Relaxed structures from a DFT study of these cases:
- Al in place of one Nb atom in the top plane of the Nb(110) surface
- Al in place of one Nb atom 2.2 Å below the Nb(110) surface
- Al in place of one Nb atom 4.6 Å below the Nb(110) surface

They can include metastable forms, forms that only their symmetry keeps from distorting, and reference structures, such as a clean host or a free molecule. Many lattices were held, and may come from another functional. Learned potentials proposed many of the starting structures, and made any amorphous part.

A slab (1 Al and 47 Nb atoms), relaxed in rev-vdW-DF2 with the first 16 atoms held:
48
Lattice="8.0564 0 0 -2.6855 7.5957 0 0 0 25.1" pbc="T T F"
Nb 4.028 0 5.5
Nb 6.714 0.949 5.5
Nb 1.343 1.899 5.5
Nb 4.028 2.848 5.5
Nb -1.343 3.798 5.5
Nb 1.343 4.747 5.5
Nb 4.028 5.697 5.5
Nb -1.343 6.646 5.5
Nb 0 0 7.826
Nb 2.686 0.949 7.826
Nb 5.371 1.899 7.826
Nb 0 2.848 7.826
Nb 2.686 3.798 7.826
Nb 5.371 4.747 7.826
Nb 0 5.697 7.826
Nb 2.686 6.646 7.826
Nb -1.343 3.797 10.144
Nb 1.343 7.595 10.144
Nb 6.716 0.947 10.155
Nb 1.341 1.895 10.158
Nb 4.031 2.845 10.153
Nb 1.34 4.748 10.153
Nb 4.03 5.698 10.157
Nb -1.344 6.647 10.154
Nb 5.357 1.905 12.449
Nb 0.015 5.683 12.45
Nb 2.675 0.942 12.489
Nb 0.001 2.834 12.489
Nb 2.686 3.794 12.459
Nb 5.371 4.755 12.488
Nb 2.697 6.645 12.488
Nb -2.685 7.592 12.51
Nb 6.696 0.958 14.789
Nb 4.034 2.841 14.806
Nb -1.34 3.792 14.792
Nb 1.341 4.744 14.807
Nb -1.321 6.627 14.789
Nb 1.345 7.59 14.792
Nb 1.341 1.888 14.851
Nb 4.034 5.697 14.851
Nb 2.776 0.996 17.028
Nb 5.46 1.831 17.043
Nb 0.024 2.943 17.029
Nb 5.355 4.641 17.027
Nb -0.084 5.751 17.044
Nb 2.6 6.588 17.028
Nb 2.688 3.792 17.09
Al 5.372 7.59 17.076

A slab (1 Al and 47 Nb atoms), relaxed in rev-vdW-DF2 with the first 16 atoms held:
48
Lattice="8.0564 0 0 -2.6855 7.5957 0 0 0 25.1" pbc="T T F"
Nb 4.028 0 5.5
Nb 6.714 0.949 5.5
Nb 1.343 1.899 5.5
Nb 4.028 2.848 5.5
Nb -1.343 3.798 5.5
Nb 1.343 4.747 5.5
Nb 4.028 5.697 5.5
Nb -1.343 6.646 5.5
Nb 0 0 7.826
Nb 2.686 0.949 7.826
Nb 5.371 1.899 7.826
Nb 0 2.848 7.826
Nb 2.686 3.798 7.826
Nb 5.371 4.747 7.826
Nb 0 5.697 7.826
Nb 2.686 6.646 7.826
Nb 4.011 0.011 10.13
Nb 1.343 1.898 10.14
Nb -1.325 3.785 10.13
Nb 4.029 5.696 10.149
Nb 6.71 0.939 10.166
Nb 4.033 2.857 10.166
Nb 1.35 4.753 10.166
Nb -1.35 6.638 10.166
Nb 5.381 4.739 12.445
Nb 2.678 6.65 12.446
Nb 2.682 0.95 12.488
Nb 5.372 1.896 12.464
Nb 0.006 2.842 12.488
Nb 2.71 3.828 12.507
Nb 0.001 5.694 12.464
Nb 5.349 7.56 12.507
Nb 6.698 0.948 14.806
Nb 1.345 1.895 14.808
Nb 4.049 2.843 14.805
Nb 6.665 3.831 14.791
Nb 1.337 4.76 14.806
Al 4.031 5.693 14.784
Nb -1.333 6.626 14.805
Nb 1.396 7.556 14.792
Nb 2.693 0.943 16.969
Nb -0.001 2.848 16.969
Nb 2.746 3.875 16.993
Nb 5.315 7.509 16.992
Nb 5.373 1.895 17.065
Nb 5.395 4.728 17.074
Nb 0.002 5.692 17.065
Nb 2.667 6.657 17.074

A slab (1 Al and 47 Nb atoms), relaxed in rev-vdW-DF2 with the first 16 atoms held:
48
Lattice="8.0564 0 0 -2.6855 7.5957 0 0 0 25.1" pbc="T T F"
Nb 4.028 0 5.5
Nb 6.714 0.949 5.5
Nb 1.343 1.899 5.5
Nb 4.028 2.848 5.5
Nb -1.343 3.798 5.5
Nb 1.343 4.747 5.5
Nb 4.028 5.697 5.5
Nb -1.343 6.646 5.5
Nb 0 0 7.826
Nb 2.686 0.949 7.826
Nb 5.371 1.899 7.826
Nb 0 2.848 7.826
Nb 2.686 3.798 7.826
Nb 5.371 4.747 7.826
Nb 0 5.697 7.826
Nb 2.686 6.646 7.826
Nb 6.715 0.949 10.124
Nb 1.343 1.899 10.144
Nb 4.028 2.849 10.125
Nb 4.028 5.697 10.144
Nb 4.042 0.019 10.168
Nb 6.7 3.778 10.168
Nb 1.347 4.744 10.173
Nb -1.346 6.649 10.173
Nb 7.999 0.04 12.464
Nb 2.669 0.951 12.463
Al 5.373 1.898 12.486
Nb 0.019 2.845 12.462
Nb 2.745 3.756 12.465
Nb 5.363 4.763 12.462
Nb 0.001 5.696 12.465
Nb 2.695 6.629 12.462
Nb 4.045 0.019 14.762
Nb 6.722 0.943 14.823
Nb 1.345 1.897 14.789
Nb 4.024 2.85 14.824
Nb 6.701 3.774 14.762
Nb 1.344 4.746 14.772
Nb 4.03 5.695 14.789
Nb -1.34 6.643 14.772
Nb 2.696 0.948 17.008
Nb 5.374 1.895 17.036
Nb -0.006 2.842 17.008
Nb 5.375 4.735 17.008
Nb 0.003 5.693 17.041
Nb 2.688 6.651 17.008
Nb 2.652 3.82 17.05
Nb -2.647 7.567 17.051
